Relaxed structures from a DFT study of these cases:
- an O vacancy with 2 N in place of 2 O beside it near the interface of amorphous Al2O3 on amorphous InGa3Zn2O8
- an O vacancy near the interface of amorphous Al2O3 on amorphous InGa3Zn2O8

They can include metastable forms and reference structures, such as a clean host or a free molecule. Learned potentials proposed many of the starting structures, and made any amorphous part.

A periodic cell (Al52Ga30In10N2O155Zn20, charge +1, net moment 1 μB), relaxed in r2SCAN:
269
Lattice="11 0 0 0 11 0 0 0 25.3497" pbc="T T T"
Ga 8.372 3.913 0.231
O 7.874 9.393 0.216
O 0.287 9.913 0.283
In 2.515 3.9 0.447
Zn 7.573 0.351 0.718
Zn 3.626 0.668 0.678
O 5.605 7.192 0.703
Ga 9.588 9.1 0.924
Ga 5.544 5.236 0.962
Ga 3.44 7.336 1
O 5.797 3.201 1.204
O 3.686 5.466 1.165
O 8.959 5.464 1.168
O 1.519 7.733 1.201
In 10.991 6.196 1.26
O 8.975 2.823 1.616
O 2.994 2.274 1.667
Zn 10.913 2.864 1.691
O 3.289 10.092 1.716
O 0.363 0.988 1.774
Zn 1.435 9.71 1.908
O 8.976 10.565 2.131
O 6.261 0.354 2.175
O 0.801 4.446 2.303
O 9.852 7.806 2.319
Ga 6.024 2.099 2.615
O 6 5.502 2.801
Zn 8.296 6.401 2.767
O 3.928 7.802 2.775
O 7.248 7.989 3.088
Ga 10.277 0.378 3.163
Zn 8.673 3.686 3.272
Ga 5.616 7.276 3.345
Ga 2.801 1.984 3.443
Ga 3.837 9.84 3.437
In 7.266 10.004 3.45
O 0.359 9.825 3.603
O 4.62 2.537 3.845
O 0.892 6.687 3.843
O 7.263 2.469 3.933
Zn 4.741 4.576 3.888
Ga 10.681 8.069 3.959
O 2.855 0.319 4.131
Ga 1.235 4.78 4.066
O 9.981 1.848 4.291
O 8.695 5.239 4.321
Zn 2.742 7.107 4.255
O 5.401 9.709 4.382
O 1.732 2.919 4.566
O 3.069 5.199 4.661
O 8.629 10.667 4.915
O 2.912 8.866 5.005
Zn 1.591 10.321 5.129
Ga 8.271 1.51 5.194
O 5.164 7.167 5.168
Ga 5.432 2.435 5.547
O 5.844 4.241 5.626
O 10.011 7.981 5.642
O 0.471 4.665 5.803
Zn 10.641 2.891 5.871
Ga 4.567 8.779 5.945
O 6.588 1.103 6.037
In 7.753 4.956 6.205
Zn 4.726 5.828 6.421
O 8.692 2.841 6.511
In 2.394 3.817 6.505
Zn 10.68 6.28 6.568
O 3.989 2.376 6.712
In 9.081 9.554 6.674
O 0.525 10.249 6.684
O 4.465 10.376 6.952
O 7.051 9.134 7.193
Ga 6.242 10.768 7.281
O 0.898 2.438 7.443
O 9.127 5.71 7.5
O 1.251 6.987 7.486
Zn 1.448 0.564 7.73
O 3.567 5.033 7.741
O 6.25 5.95 7.676
O 4.147 7.956 7.747
Ga 0.795 8.689 7.756
O 8.86 0.246 8.024
Ga 4.383 1.836 8.417
In 7.999 2.16 8.494
O 10.06 8.855 8.504
O 6.078 1.091 8.632
Ga 3.788 9.702 8.623
Zn 2.795 6.626 8.719
In 6.113 7.774 8.745
O 3.079 0.661 8.857
Ga 5.388 4.765 8.941
O 1.977 9.431 8.901
O 7.073 3.932 9.101
Ga 0.316 2.691 9.212
Zn 8.717 5.046 9.24
O 4.449 3.218 9.619
O 9.608 3.178 9.602
O 5.384 9.597 9.597
O 0.217 0.829 9.687
Ga 9.578 10.854 9.724
O 1.532 3.928 9.859
Ga 9.43 7.888 9.933
O 4.726 6.177 9.995
O 7.685 7.393 10.02
Zn 1.837 10.958 10.327
Zn 6.292 0.109 10.431
O 9.89 6.183 10.446
O 8.185 0.909 10.509
O 1.928 6.841 10.608
Ga 3.047 3.329 10.779
O 9.781 9.446 11.005
In 0.591 5.33 11.207
O 2.866 9.735 11.325
O 2.437 1.725 11.472
In 9.054 2.487 11.723
Zn 7.845 6.27 11.698
Ga 4.397 6.182 11.816
Ga 2.081 8.207 11.85
O 5.364 0.712 11.98
O 10.955 3.471 12.166
O 8.084 4.421 12.158
O 3.621 4.453 12.156
Zn 3.624 0.13 12.422
O 6.042 6.814 12.383
Ga 1.043 1.587 12.741
O 10.315 0.984 12.84
O 3.445 7.415 12.877
Ga 9.813 9.148 12.867
O 8.453 7.852 12.968
O 0.564 8.361 13.052
O 0.635 5.699 13.315
Ga 6.675 8.2 13.411
O 1.975 0.118 13.479
Ga 6.356 1.081 13.473
N 7.942 2.105 13.692
Zn 3.657 3.282 13.719
O 6.759 10.093 13.81
Al 8.071 4.03 13.859
Al 0.265 4.096 13.903
O 1.595 2.845 13.991
Al 0.62 7.104 14.342
N 5.072 2.082 14.509
O 9.566 10.026 14.502
Ga 9.439 1.078 14.595
O 9.649 4.044 14.612
Al 3.72 7.512 14.65
O 7.476 5.525 14.731
O 4.168 5.749 14.995
O 5.732 7.636 14.989
O 3.421 9.32 15.033
Al 2.069 10.543 15.098
O 2.081 6.936 15.281
O 10.232 7.359 15.425
Al 5.851 5.796 15.506
Al 7.386 10.022 15.456
O 3.193 3.558 15.74
O 10.672 1.991 15.849
O 0.839 4.376 15.818
Al 8.608 6.598 15.813
Al 1.557 2.585 15.86
Al 2.57 5.257 15.854
O 2.395 1.017 16.026
O 8.107 8.443 16.041
Al 10.048 9.086 16.038
O 0.756 9.734 16.007
O 8.28 0.364 16.077
Al 4.745 2.866 16.202
Al 9.934 3.646 16.393
O 5.871 4.203 16.446
O 5.897 9.842 16.431
Al 4.201 9.517 16.61
O 9.061 5.231 16.902
Al 6.288 8.131 16.906
O 8.19 2.908 16.963
O 6.859 6.414 17.044
O 4.372 7.825 17.169
Al 7.408 4.457 17.335
Al 8.07 1.272 17.562
O 4.475 1.968 17.646
O 2.7 5.452 17.607
O 3.043 10.267 17.596
Al 1.299 9.71 17.736
O 1.676 2.645 17.794
Al 2.828 1.089 17.917
O 10.29 9.187 18.034
O 10.447 3.536 18.191
Al 3.06 7.105 18.175
O 1.561 8.048 18.205
O 6.659 0.622 18.38
Al 1.371 4.428 18.372
O 9.502 0.906 18.544
O 0.26 5.793 18.546
O 6.916 8.52 18.521
O 1.049 0.277 18.564
Al 0.062 1.879 18.558
Al 9.608 5.115 18.929
Al 10.918 7.491 18.93
Al 7.408 6.859 19.003
O 9.15 6.936 19.044
O 7.624 4.872 19.052
Al 5.28 1.583 19.223
Al 9.59 10.309 19.342
Al 6.494 10.077 19.447
O 3.535 0.994 19.661
O 4.83 9.402 19.681
O 3.586 6.857 19.812
O 6.113 2.949 20.122
O 2.009 4.309 20.089
O 6.071 6.469 20.103
O 8.106 10.109 20.227
O 0.615 1.947 20.257
Al 1.121 0.197 20.482
Al 6.246 4.73 20.549
O 0.339 7.542 20.649
O 2.238 9.795 20.588
O 5.832 0.503 20.659
O 9.908 4.764 20.653
Al 5.03 7.881 20.666
Al 3.91 10.535 20.696
O 10.587 10.345 20.757
Al 3.067 5.552 20.856
Al 1.423 3.084 21.266
O 4.483 4.62 21.388
Al 6.698 1.859 21.501
Al 0.161 5.884 21.539
Al 1.86 8.205 21.547
O 6.398 8.639 21.584
O 3.712 8.248 21.908
Al 7.75 9.618 21.905
O 8.38 2.381 21.977
O 7.309 4.912 22.029
O 1.914 6.295 21.954
Al 9.006 4.261 22.145
O 1.126 0.444 22.275
O 2.791 2.491 22.269
O 0.495 4.019 22.4
O 4.027 10.977 22.497
Al 10.753 10.213 22.596
Al 4.237 3.429 22.683
O 9.876 6.08 22.746
O 9.229 9.089 22.722
O 5.736 2.505 22.85
O 7.229 0.136 22.861
O 0.937 8.865 23.041
Al 2.591 0.861 23.064
O 5.104 6.408 23.388
Al 8.564 1.399 23.473
Al 6.678 5.786 23.451
Al 4.304 7.922 23.507
Al 5.492 10.826 23.532
Al 9.339 7.504 23.557
O 10.059 0.505 23.878
O 9.34 3.809 23.949
O 7.671 7.137 24.047
Al 0.106 3.989 24.087
O 5.478 9.161 24.141
O 4.117 3.512 24.439
O 2.968 8.019 24.645
O 2.171 0.569 24.71
Al 5.777 2.624 24.775
O 6.705 4.599 24.83
Al 1.142 8.404 24.79
O 5.198 0.889 24.904
O 7.607 1.948 24.871
O 0.986 5.19 25.005
O 10.359 7.717 24.991
O 0.571 2.611 25.092
Al 6.664 8.214 25.077
Al 0.464 0.766 25.246

A periodic cell (Al52Ga30In10N2O155Zn20, charge +1, net moment 1 μB), relaxed in r2SCAN:
269
Lattice="11 0 0 0 11 0 0 0 25.3497" pbc="T T T"
Ga 8.368 3.901 0.234
O 7.873 9.382 0.226
O 0.289 9.903 0.287
In 2.521 3.898 0.441
Zn 7.571 0.334 0.722
Zn 3.621 0.67 0.688
O 5.611 7.19 0.722
Ga 9.591 9.092 0.926
Ga 5.549 5.231 0.961
Ga 3.444 7.334 1.003
O 5.804 3.196 1.205
O 3.691 5.462 1.169
O 8.956 5.454 1.171
O 1.521 7.724 1.202
In 10.989 6.19 1.26
O 8.982 2.815 1.616
O 2.995 2.28 1.673
Zn 10.925 2.858 1.696
O 3.299 10.091 1.724
O 0.372 0.981 1.772
Zn 1.446 9.701 1.904
O 8.984 10.556 2.138
O 6.272 0.352 2.19
O 0.792 4.449 2.317
O 9.861 7.799 2.325
Ga 6.041 2.1 2.616
O 6.013 5.502 2.8
Zn 8.303 6.407 2.765
O 3.932 7.804 2.781
O 7.256 7.992 3.102
Ga 10.291 0.373 3.159
Zn 8.686 3.702 3.259
Ga 5.623 7.277 3.335
Ga 3.854 9.847 3.442
Ga 2.816 1.997 3.451
In 7.284 10.005 3.466
O 0.377 9.825 3.601
O 4.638 2.55 3.845
O 7.28 2.481 3.933
Zn 4.755 4.584 3.89
O 0.921 6.697 3.857
Ga 10.7 8.069 3.959
O 2.879 0.332 4.133
Ga 1.248 4.792 4.07
O 10.008 1.848 4.284
O 8.725 5.249 4.315
Zn 2.767 7.116 4.285
O 5.415 9.726 4.395
O 1.743 2.927 4.576
O 3.088 5.199 4.673
O 8.653 10.676 4.925
O 2.93 8.883 5.021
Zn 1.606 10.337 5.117
Ga 8.303 1.524 5.185
O 5.165 7.181 5.165
Ga 5.471 2.454 5.536
O 5.885 4.258 5.626
O 10.038 7.998 5.644
O 0.501 4.682 5.814
Zn 10.693 2.893 5.854
O 6.621 1.119 6.033
Ga 4.589 8.798 5.953
In 7.801 4.973 6.204
Zn 4.783 5.835 6.426
O 8.734 2.852 6.501
In 2.431 3.855 6.508
Zn 10.72 6.307 6.574
O 4.02 2.405 6.698
In 9.121 9.575 6.686
O 0.562 10.283 6.686
O 4.498 10.399 6.965
O 7.089 9.156 7.203
Ga 6.278 10.788 7.277
O 0.945 2.46 7.446
O 9.175 5.716 7.502
O 1.313 7.019 7.455
Zn 1.503 0.59 7.721
O 6.304 5.972 7.671
Ga 0.845 8.717 7.741
O 3.617 5.062 7.758
O 4.197 7.987 7.768
O 8.895 0.263 8.06
Ga 4.422 1.868 8.396
In 8.043 2.196 8.478
O 10.113 8.841 8.469
O 6.118 1.127 8.616
Ga 3.835 9.729 8.64
Zn 2.844 6.665 8.695
In 6.167 7.798 8.757
O 3.121 0.699 8.867
O 2.019 9.46 8.901
Ga 5.455 4.795 8.956
O 7.132 3.959 9.119
Ga 0.366 2.713 9.212
Zn 8.755 5.107 9.261
O 4.509 3.24 9.61
O 9.655 3.205 9.586
O 5.435 9.635 9.614
O 0.255 0.86 9.708
Ga 9.6 10.916 9.767
O 1.598 3.929 9.871
Ga 9.498 7.908 9.914
O 4.873 6.234 10.015
O 7.763 7.372 9.992
Zn 1.877 10.977 10.323
Zn 6.299 0.176 10.415
O 9.996 6.222 10.427
O 8.193 0.96 10.542
O 2.068 6.861 10.598
Ga 3.115 3.315 10.774
O 9.829 9.473 10.982
In 0.685 5.371 11.188
O 2.953 9.772 11.312
O 2.467 1.739 11.498
In 9.109 2.579 11.686
Zn 7.839 6.371 11.736
Ga 4.501 6.318 11.819
Ga 2.187 8.236 11.843
O 5.325 0.908 11.929
O 3.743 4.522 12.074
O 10.94 3.575 12.156
O 8.084 4.503 12.153
O 6.098 7.004 12.431
Zn 3.647 0.161 12.454
O 10.332 1.042 12.778
Ga 1.081 1.54 12.761
Ga 9.899 9.16 12.839
O 3.48 7.431 12.946
O 8.513 7.909 12.986
O 0.645 8.337 12.98
Ga 6.443 1.19 13.307
O 0.868 5.66 13.302
O 1.996 0.085 13.513
Ga 6.783 8.326 13.566
N 8.004 2.174 13.66
Zn 3.368 3.86 13.75
Al 8.097 4.09 13.847
Al 0.272 4.119 13.891
O 6.663 10.198 13.869
O 1.568 2.846 13.978
Al 0.764 7.1 14.28
O 9.715 10.071 14.428
Ga 9.433 1.004 14.56
O 9.671 4.193 14.632
O 7.473 5.528 14.761
Al 3.771 7.512 14.763
N 5.607 1.472 15.046
O 4.201 5.693 14.957
O 5.79 7.647 15.069
O 3.431 9.311 15.087
Al 2.062 10.492 15.147
O 2.132 6.897 15.328
O 10.356 7.309 15.289
Al 6.581 10.894 15.521
O 3.303 3.469 15.627
Al 5.862 5.808 15.599
Al 8.803 6.494 15.678
O 10.636 2.006 15.783
O 0.916 4.343 15.814
Al 1.54 2.542 15.853
Al 2.588 5.231 15.918
Al 9.971 9.035 15.926
O 8.198 0.34 16.048
O 2.367 0.984 16.045
O 0.715 9.687 16.028
O 8.281 8.215 16.05
Al 4.827 2.744 16.214
Al 9.902 3.621 16.406
O 5.887 4.142 16.419
O 5.779 9.789 16.564
Al 4.11 9.342 16.747
Al 6.626 8.196 16.768
O 9.064 5.229 16.921
O 8.204 2.909 16.954
O 4.162 7.641 17.062
O 6.74 6.371 17.155
Al 7.399 4.466 17.34
Al 8.097 1.269 17.554
O 2.963 10.213 17.632
O 4.404 1.978 17.7
O 2.68 5.339 17.656
O 1.653 2.609 17.785
Al 1.204 9.652 17.769
Al 2.786 1.038 17.939
O 10.288 9.157 18.11
O 10.443 3.508 18.197
Al 2.969 7.017 18.198
O 1.502 7.991 18.242
O 6.641 0.639 18.33
Al 1.32 4.373 18.409
O 9.497 0.883 18.545
O 6.963 8.539 18.479
O 1.017 0.254 18.585
Al 0.053 1.85 18.586
O 0.231 5.76 18.59
Al 9.574 5.093 18.974
Al 7.36 6.841 18.956
Al 10.862 7.466 18.971
O 7.62 4.807 19.07
O 9.106 6.893 19.1
Al 5.241 1.57 19.241
Al 6.487 10.066 19.405
Al 9.576 10.284 19.362
O 4.826 9.363 19.646
O 3.501 0.942 19.687
O 3.56 6.823 19.822
O 6.085 2.921 20.143
O 1.995 4.274 20.114
O 6.059 6.447 20.097
O 8.079 10.114 20.229
O 0.606 1.929 20.278
Al 1.114 0.172 20.495
Al 6.244 4.708 20.545
O 5.826 0.47 20.63
O 2.212 9.753 20.595
O 9.902 4.714 20.685
O 0.305 7.507 20.689
Al 5.018 7.849 20.654
Al 3.891 10.472 20.696
O 10.564 10.347 20.783
Al 3.055 5.521 20.873
Al 1.423 3.053 21.293
O 4.479 4.605 21.403
Al 6.687 1.818 21.504
Al 0.155 5.846 21.567
Al 1.839 8.171 21.554
O 6.375 8.613 21.588
O 3.706 8.239 21.9
Al 7.729 9.596 21.898
O 8.365 2.361 21.979
O 7.293 4.895 22.036
O 1.911 6.275 21.973
Al 8.979 4.23 22.157
O 1.127 0.421 22.288
O 2.798 2.462 22.281
O 0.517 4.007 22.422
O 4.029 10.947 22.494
Al 10.739 10.197 22.608
Al 4.24 3.405 22.687
O 9.21 9.073 22.726
O 9.868 6.045 22.776
O 7.214 0.125 22.851
O 5.73 2.47 22.857
O 0.925 8.848 23.05
Al 2.597 0.832 23.068
O 5.094 6.401 23.412
Al 8.559 1.387 23.477
Al 6.669 5.78 23.452
Al 4.303 7.921 23.501
Al 5.487 10.815 23.538
Al 9.334 7.488 23.559
O 10.053 0.492 23.886
O 9.336 3.768 23.953
Al 0.099 3.978 24.098
O 7.665 7.126 24.052
O 5.478 9.152 24.148
O 4.123 3.502 24.443
O 2.97 8.019 24.647
O 2.174 0.554 24.717
Al 5.776 2.606 24.779
O 6.707 4.591 24.83
Al 1.142 8.394 24.793
O 5.193 0.874 24.914
O 7.6 1.928 24.878
O 0.981 5.181 25.014
O 10.353 7.709 24.997
O 0.577 2.602 25.098
Al 6.663 8.205 25.081
Al 0.466 0.757 25.247

A periodic cell (Al52Ga30In10N2O155Zn20, charge +1, net moment 1 μB), relaxed in r2SCAN:
269
Lattice="11 0 0 0 11 0 0 0 25.3497" pbc="T T T"
Ga 8.367 3.892 0.222
O 7.857 9.376 0.221
O 0.279 9.91 0.281
In 2.518 3.904 0.418
Zn 7.541 0.327 0.697
Zn 3.605 0.685 0.679
O 5.619 7.195 0.723
Ga 5.546 5.236 0.947
Ga 9.58 9.101 0.917
Ga 3.437 7.338 0.99
O 8.945 5.46 1.148
O 5.783 3.196 1.198
O 3.687 5.468 1.154
In 10.976 6.198 1.243
O 1.516 7.73 1.197
O 8.988 2.823 1.611
O 2.977 2.295 1.668
Zn 10.931 2.869 1.686
O 3.275 10.107 1.716
O 0.359 0.987 1.771
Zn 1.424 9.719 1.902
O 8.97 10.567 2.117
O 6.251 0.361 2.173
O 0.768 4.47 2.321
O 9.852 7.806 2.322
Ga 6.03 2.107 2.612
Zn 8.292 6.412 2.741
O 6.006 5.504 2.789
O 3.928 7.817 2.761
O 7.254 7.993 3.12
Ga 10.263 0.391 3.156
Zn 8.687 3.712 3.25
Ga 5.615 7.28 3.319
Ga 2.796 2.01 3.444
Ga 3.834 9.868 3.429
In 7.264 10.013 3.434
O 0.351 9.839 3.6
O 4.622 2.548 3.844
O 7.275 2.494 3.917
Zn 4.738 4.582 3.861
O 0.909 6.719 3.879
Ga 10.685 8.083 3.958
O 2.856 0.347 4.131
Ga 1.23 4.812 4.067
O 9.999 1.866 4.298
O 8.723 5.264 4.302
Zn 2.768 7.129 4.255
O 5.399 9.746 4.373
O 1.728 2.942 4.578
O 3.076 5.211 4.651
O 8.633 10.7 4.881
O 2.909 8.899 5
O 5.143 7.197 5.149
Zn 1.583 10.346 5.111
Ga 8.286 1.547 5.183
Ga 5.446 2.463 5.54
O 5.868 4.266 5.597
O 10.042 8.028 5.661
O 0.489 4.705 5.815
Zn 10.664 2.925 5.873
Ga 4.574 8.829 5.923
O 6.61 1.14 6.029
In 7.781 4.99 6.179
Zn 4.771 5.827 6.394
O 8.707 2.891 6.498
In 2.42 3.861 6.489
Zn 10.695 6.316 6.57
In 9.085 9.61 6.638
O 4.018 2.438 6.724
O 0.526 10.321 6.678
O 4.485 10.434 6.936
O 7.067 9.184 7.187
Ga 6.256 10.826 7.289
O 0.939 2.515 7.481
O 9.14 5.746 7.492
O 6.287 5.964 7.645
O 1.208 7.056 7.563
Zn 1.478 0.63 7.714
O 3.578 5.088 7.73
O 4.163 8.033 7.715
Ga 0.783 8.776 7.758
O 8.862 0.31 7.966
Ga 4.403 1.94 8.444
In 8.031 2.222 8.485
O 10.043 8.975 8.538
O 6.098 1.175 8.626
Zn 2.848 6.721 8.604
Ga 3.81 9.774 8.607
In 6.143 7.816 8.695
O 3.116 0.731 8.846
O 1.992 9.508 8.881
Ga 5.44 4.828 8.98
O 7.119 3.989 9.178
Zn 8.773 5.098 9.247
Ga 0.368 2.737 9.254
O 9.636 3.186 9.602
O 5.425 9.66 9.567
Ga 9.62 10.815 9.633
O 0.233 0.855 9.669
O 4.452 3.305 9.659
O 4.857 6.363 9.898
O 7.715 7.35 9.99
Ga 9.45 7.913 9.952
O 1.576 3.895 10.063
Zn 1.897 0.076 10.312
O 10.036 6.24 10.342
Zn 6.31 0.17 10.402
O 8.221 0.858 10.475
O 2.21 6.918 10.715
Ga 3.156 3.357 10.983
O 9.78 9.451 11.014
In 0.657 5.406 11.235
O 2.965 9.818 11.249
Ga 4.021 6.564 11.547
O 2.495 1.708 11.564
In 9.202 2.297 11.705
Zn 7.517 6.452 11.711
O 5.381 0.932 11.925
Ga 2.068 8.43 11.943
O 3.813 4.719 12.048
O 10.528 3.8 12.198
Zn 3.731 0.141 12.44
O 7.197 4.642 12.468
O 5.776 7.073 12.451
O 10.416 0.882 12.774
Ga 1.181 1.34 12.892
Ga 9.782 9.152 12.87
O 3.328 7.582 13.016
O 8.346 7.92 12.959
O 0.526 8.311 12.987
Zn 5.396 5.081 13.158
Ga 6.45 1.232 13.346
O 0.868 5.621 13.301
O 2.116 10.896 13.547
N 8.074 2.163 13.603
Ga 6.648 8.357 13.597
Al 0.179 4.1 13.888
Al 8.021 4.068 13.92
O 6.559 10.225 13.908
O 1.306 2.746 13.978
Al 0.801 7.055 14.274
O 9.667 10.029 14.485
Ga 9.425 0.971 14.63
O 9.59 4.291 14.68
O 4.368 5.69 14.838
Al 3.783 7.497 14.794
O 7.423 5.485 14.957
N 5.601 1.531 15.072
O 5.857 7.677 15.164
O 3.509 9.264 15.182
Al 2.145 10.419 15.234
O 2.179 6.792 15.306
O 10.389 7.251 15.276
O 3.215 3.438 15.611
Al 6.488 10.911 15.569
Al 8.858 6.415 15.71
O 10.542 1.969 15.841
Al 1.56 2.545 15.79
O 0.819 4.304 15.816
Al 2.578 5.085 15.79
Al 5.837 5.875 15.825
O 8.112 0.374 16.036
O 2.332 0.961 16.035
Al 10.018 8.964 15.95
O 0.747 9.612 16.027
O 8.368 8.15 16.12
Al 4.721 2.811 16.216
Al 9.911 3.622 16.433
O 5.795 4.188 16.588
O 5.804 9.768 16.655
Al 6.751 8.232 16.836
Al 4.154 9.258 16.865
O 8.166 2.92 16.958
O 9.074 5.221 17.019
O 4.156 7.53 17.047
O 6.749 6.414 17.296
Al 7.384 4.457 17.403
Al 8.071 1.277 17.563
O 2.654 5.271 17.564
O 2.945 10.187 17.606
O 4.381 1.94 17.679
O 1.623 2.571 17.773
Al 1.202 9.614 17.784
Al 2.763 1.028 17.917
O 10.298 9.129 18.116
O 10.431 3.487 18.224
Al 2.927 6.914 18.151
O 1.504 7.951 18.24
O 6.635 0.642 18.369
Al 1.319 4.333 18.374
O 9.491 0.862 18.515
O 1.005 0.22 18.579
Al 0.048 1.825 18.562
O 0.25 5.735 18.62
O 7.04 8.566 18.555
Al 9.585 5.07 18.992
Al 7.385 6.848 19.031
Al 10.87 7.439 18.994
O 7.619 4.784 19.134
Al 5.217 1.556 19.222
O 9.126 6.872 19.167
Al 9.579 10.28 19.355
Al 6.487 10.053 19.486
O 4.788 9.352 19.569
O 3.467 0.929 19.676
O 3.559 6.776 19.773
O 6.058 2.896 20.149
O 2.012 4.244 20.087
O 6.064 6.446 20.144
O 0.595 1.905 20.266
O 8.1 10.207 20.266
Al 1.12 0.157 20.48
Al 6.242 4.688 20.546
O 5.767 0.446 20.642
Al 4.989 7.842 20.597
O 2.214 9.734 20.593
O 9.912 4.689 20.706
O 0.309 7.492 20.709
Al 3.891 10.468 20.676
O 10.58 10.313 20.771
Al 3.057 5.496 20.852
Al 1.428 3.032 21.266
O 4.481 4.596 21.407
Al 6.668 1.792 21.497
Al 1.837 8.157 21.548
O 6.362 8.706 21.465
Al 0.167 5.82 21.577
O 3.713 8.209 21.87
Al 7.737 9.621 21.9
O 8.348 2.349 21.963
O 7.288 4.875 22.043
O 1.927 6.258 21.962
Al 8.96 4.194 22.143
O 1.118 0.409 22.279
O 2.8 2.438 22.264
O 0.556 3.996 22.419
O 4.009 10.919 22.495
Al 10.74 10.19 22.592
Al 4.233 3.387 22.674
O 9.206 9.069 22.725
O 9.894 6.026 22.802
O 7.203 0.133 22.855
O 5.72 2.449 22.857
O 0.924 8.839 23.048
Al 2.586 0.818 23.057
Al 6.667 5.768 23.446
O 5.099 6.403 23.426
Al 8.559 1.404 23.475
Al 9.342 7.479 23.55
Al 4.293 7.913 23.481
Al 5.473 10.813 23.525
O 10.046 0.495 23.88
O 9.335 3.729 23.934
O 7.664 7.126 24.02
Al 0.097 3.982 24.08
O 5.487 9.138 24.104
O 4.116 3.496 24.431
O 2.969 8.027 24.637
O 2.161 0.559 24.71
Al 5.765 2.599 24.773
O 6.707 4.589 24.828
Al 1.137 8.402 24.79
O 5.187 0.862 24.913
O 7.59 1.934 24.877
O 0.972 5.184 25.008
O 10.344 7.717 24.998
O 0.574 2.61 25.094
Al 6.659 8.195 25.056
Al 0.452 0.764 25.237
